Relaxed structures: P63/mmc MoS2(0001) on Fd-3m Ge(100)

9 cells of MoS2(0001) on 5 of Ge(100), with [1-100] along [001]; the film is strained by +2.9% and −1.0% in the plane and +0.0% along its normal. The learned potential PET-MAD placed the film on the substrate, for up to three pairs of terminations. DFT then relaxed up to 6 Å on each side of the interface, with the rest of the substrate held and the rest of the film rigid, and the same atoms of each slab alone.

The interface (80 Ge, 10 H, 36 Mo and 72 S atoms), relaxed in r2SCAN+rVV10:
198
Lattice="4.0008 4.0008 0 -12.0024 8.0016 0 0 0 60.48" pbc="T T F"
H -2.807 2.016 7.27
H -1.188 2.007 7.275
H 1.194 2.016 7.27
H -6.807 6.016 7.27
H -5.189 6.008 7.275
H -2.807 6.016 7.27
H -1.188 6.008 7.275
H -9.19 10.009 7.275
H -6.807 10.017 7.27
H -5.189 10.009 7.275
Ge 0.005 2.009 8.214
Ge -7.996 6.01 8.214
Ge -3.996 6.01 8.214
Ge 0.005 6.01 8.214
Ge -7.996 10.011 8.214
Ge 0.003 0.008 9.591
Ge -3.997 4.009 9.591
Ge 0.003 4.009 9.591
Ge -7.998 8.01 9.591
Ge -3.997 8.01 9.591
Ge -5.998 4.005 11.001
Ge -1.997 4.005 11.001
Ge 2.004 4.005 11.001
Ge -9.999 8.006 11.001
Ge -5.998 8.006 11.001
Ge -1.999 2.005 12.421
Ge 2.001 2.005 12.421
Ge -6 6.005 12.421
Ge -1.999 6.005 12.421
Ge -6 10.006 12.421
Ge 0 2 13.838
Ge -8.002 6.001 13.838
Ge -4.001 6.001 13.838
Ge 0 6.001 13.838
Ge -8.002 10.002 13.838
Ge 0 0 15.253
Ge -4.001 4.001 15.253
Ge 0 4.001 15.253
Ge -8.002 8.002 15.253
Ge -4.001 8.002 15.253
Ge -6.001 4.001 16.667
Ge -2 4.001 16.667
Ge 2 4.001 16.667
Ge -10.002 8.002 16.667
Ge -6.001 8.002 16.667
Ge -2 2 18.082
Ge 2 2 18.082
Ge -6.001 6.001 18.082
Ge -2 6.001 18.082
Ge -6.001 10.002 18.082
Ge 0 2 19.496
Ge -8.002 6.001 19.496
Ge -4.001 6.001 19.496
Ge 0 6.001 19.496
Ge -8.002 10.002 19.496
Ge 0 0 20.911
Ge -4.001 4.001 20.911
Ge 0 4.001 20.911
Ge -8.002 8.002 20.911
Ge -4.001 8.002 20.911
Ge -6.001 4.001 22.325
Ge -2 4.001 22.325
Ge 2 4.001 22.325
Ge -10.002 8.002 22.325
Ge -6.001 8.002 22.325
Ge -2 2 23.74
Ge 2 2 23.74
Ge -6.001 6.001 23.74
Ge -2 6.001 23.74
Ge -6.001 10.002 23.74
Ge -0.004 1.978 25.118
Ge -3.993 6.017 25.11
Ge -7.996 10.04 25.138
Ge -8.007 6.003 25.202
Ge -0.008 6.025 25.193
Ge -0.051 3.947 26.531
Ge -0.029 0.025 26.577
Ge -4.01 4.087 26.588
Ge -4.018 7.94 26.595
Ge -8.01 8.074 26.574
Ge 1.936 3.95 27.965
Ge -1.988 4.09 28.031
Ge -2.004 8.002 28.017
Ge -10.029 8.114 27.994
Ge -6.012 8.082 28.045
Ge -2.776 2 29.075
Ge -6.865 6.029 29.138
Ge -1.364 6.052 29.44
Ge -9.373 10.053 29.372
Ge -5.451 10.119 29.356
S -1.845 1.472 31.627
S 1.33 2.3 31.629
S -4.065 3.664 31.706
S -0.952 4.557 31.686
S -6.269 5.885 31.715
S -3.165 6.749 31.718
S -8.464 8.061 31.696
S -5.359 8.963 31.737
S -7.55 11.182 31.656
Mo -0.496 2.746 33.214
Mo 2.639 3.654 33.174
Mo 0.39 5.866 33.221
Mo -10.254 8.522 33.213
Mo -7.147 9.416 33.248
Mo -5.841 4.07 33.255
Mo -2.711 4.975 33.26
Mo -8.054 6.297 33.273
Mo -4.942 7.178 33.324
S -1.809 1.418 34.742
S 1.314 2.332 34.728
S -4.04 3.63 34.794
S -0.909 4.517 34.779
S -6.275 5.843 34.825
S -3.137 6.745 34.83
S -8.495 8.104 34.796
S -5.385 8.984 34.833
S -7.605 11.222 34.759
S -0.51 2.733 37.886
S 2.602 3.622 37.886
S -5.844 4.067 37.886
S -2.733 4.956 37.886
S 0.379 5.845 37.886
S -8.067 6.289 37.886
S -4.955 7.178 37.886
S -10.29 8.512 37.886
S -7.178 9.401 37.886
Mo -1.836 1.407 39.434
Mo 1.276 2.296 39.434
Mo -4.059 3.629 39.434
Mo -0.947 4.518 39.434
Mo -6.282 5.852 39.434
Mo -3.17 6.741 39.434
Mo -8.504 8.075 39.434
Mo -5.392 8.964 39.434
Mo -7.615 11.186 39.434
S -0.51 2.733 40.984
S 2.602 3.622 40.984
S -5.844 4.066 40.984
S -2.732 4.955 40.984
S 0.379 5.844 40.984
S -8.067 6.289 40.984
S -4.955 7.178 40.984
S -10.289 8.511 40.984
S -7.178 9.401 40.984
S -1.838 1.406 44.091
S 1.273 2.295 44.091
S -4.061 3.629 44.091
S -0.949 4.518 44.091
S -6.284 5.852 44.091
S -3.172 6.741 44.091
S -8.507 8.074 44.091
S -5.395 8.963 44.091
S -7.617 11.186 44.091
Mo -0.511 2.734 45.639
Mo 2.601 3.623 45.639
Mo -5.846 4.067 45.639
Mo -2.734 4.957 45.639
Mo 0.378 5.846 45.639
Mo -8.068 6.29 45.639
Mo -4.957 7.179 45.639
Mo -10.291 8.513 45.639
Mo -7.179 9.402 45.639
S -1.837 1.407 47.187
S 1.275 2.296 47.187
S -4.059 3.63 47.187
S -0.948 4.519 47.187
S -6.282 5.853 47.187
S -3.17 6.742 47.187
S -8.505 8.075 47.187
S -5.393 8.964 47.187
S -7.616 11.187 47.187
S -0.5 2.744 50.238
S 2.612 3.633 50.238
S -5.834 4.078 50.238
S -2.722 4.967 50.238
S 0.39 5.856 50.238
S -8.057 6.301 50.238
S -4.945 7.19 50.238
S -10.279 8.523 50.238
S -7.168 9.412 50.238
Mo -1.826 1.416 51.786
Mo 1.286 2.305 51.786
Mo -4.049 3.639 51.786
Mo -0.937 4.528 51.786
Mo -6.271 5.862 51.786
Mo -3.16 6.751 51.786
Mo -8.494 8.084 51.786
Mo -5.382 8.973 51.786
Mo -7.605 11.196 51.786
S -0.498 2.743 53.334
S 2.613 3.632 53.334
S -5.833 4.077 53.334
S -2.721 4.966 53.334
S 0.391 5.855 53.334
S -8.055 6.299 53.334
S -4.944 7.188 53.334
S -10.278 8.522 53.334
S -7.166 9.411 53.334

The strained slab of P63/mmc MoS2(0001) alone (36 Mo and 72 S atoms), relaxed in r2SCAN+rVV10:
108
Lattice="4.0008 4.0008 0 -12.0024 8.0016 0 0 0 35.84" pbc="T T F"
S -1.822 1.472 7.124
S 1.289 2.362 7.124
S -4.045 3.695 7.124
S -0.933 4.584 7.124
S -6.267 5.918 7.124
S -3.156 6.807 7.124
S -8.49 8.141 7.124
S -5.379 9.03 7.124
S -7.601 11.252 7.124
Mo -0.497 2.799 8.671
Mo 2.615 3.688 8.672
Mo -5.831 4.133 8.671
Mo -2.719 5.022 8.671
Mo 0.393 5.911 8.671
Mo -8.054 6.355 8.672
Mo -4.942 7.244 8.671
Mo -10.276 8.578 8.671
Mo -7.165 9.467 8.672
S -1.823 1.474 10.22
S 1.289 2.362 10.22
S -4.045 3.696 10.219
S -0.933 4.585 10.219
S -6.268 5.919 10.22
S -3.156 6.808 10.219
S -8.491 8.141 10.219
S -5.379 9.03 10.219
S -7.601 11.253 10.219
S -0.487 2.805 13.268
S 2.625 3.695 13.268
S -5.821 4.139 13.268
S -2.709 5.028 13.268
S 0.402 5.917 13.268
S -8.044 6.362 13.268
S -4.932 7.251 13.268
S -10.267 8.584 13.268
S -7.155 9.473 13.268
Mo -1.813 1.479 14.816
Mo 1.299 2.368 14.816
Mo -4.036 3.702 14.816
Mo -0.924 4.591 14.816
Mo -6.258 5.924 14.816
Mo -3.147 6.813 14.816
Mo -8.481 8.147 14.816
Mo -5.369 9.036 14.816
Mo -7.592 11.259 14.816
S -0.487 2.805 16.366
S 2.625 3.694 16.366
S -5.821 4.139 16.366
S -2.709 5.028 16.366
S 0.402 5.917 16.366
S -8.044 6.361 16.366
S -4.932 7.25 16.366
S -10.266 8.584 16.366
S -7.155 9.473 16.366
S -1.815 1.479 19.473
S 1.296 2.368 19.473
S -4.038 3.701 19.473
S -0.926 4.59 19.473
S -6.261 5.924 19.473
S -3.149 6.813 19.473
S -8.483 8.147 19.473
S -5.372 9.036 19.473
S -7.594 11.258 19.473
Mo -0.488 2.806 21.021
Mo 2.624 3.695 21.021
Mo -5.823 4.14 21.021
Mo -2.711 5.029 21.021
Mo 0.401 5.918 21.021
Mo -8.045 6.362 21.021
Mo -4.933 7.252 21.021
Mo -10.268 8.585 21.021
Mo -7.156 9.474 21.021
S -1.814 1.48 22.569
S 1.298 2.369 22.569
S -4.036 3.702 22.569
S -0.924 4.591 22.569
S -6.259 5.925 22.569
S -3.147 6.814 22.569
S -8.482 8.148 22.569
S -5.37 9.037 22.569
S -7.592 11.259 22.569
S -0.477 2.817 25.62
S 2.635 3.706 25.62
S -5.811 4.15 25.62
S -2.699 5.04 25.62
S 0.413 5.928 25.62
S -8.034 6.373 25.62
S -4.922 7.262 25.62
S -10.256 8.596 25.62
S -7.144 9.485 25.62
Mo -1.803 1.488 27.168
Mo 1.309 2.378 27.168
Mo -4.026 3.711 27.168
Mo -0.914 4.6 27.168
Mo -6.248 5.934 27.168
Mo -3.136 6.823 27.168
Mo -8.471 8.157 27.168
Mo -5.359 9.046 27.168
Mo -7.582 11.268 27.168
S -0.475 2.815 28.716
S 2.636 3.704 28.716
S -5.81 4.149 28.716
S -2.698 5.038 28.716
S 0.414 5.927 28.716
S -8.032 6.372 28.716
S -4.921 7.261 28.716
S -10.255 8.594 28.716
S -7.143 9.483 28.716
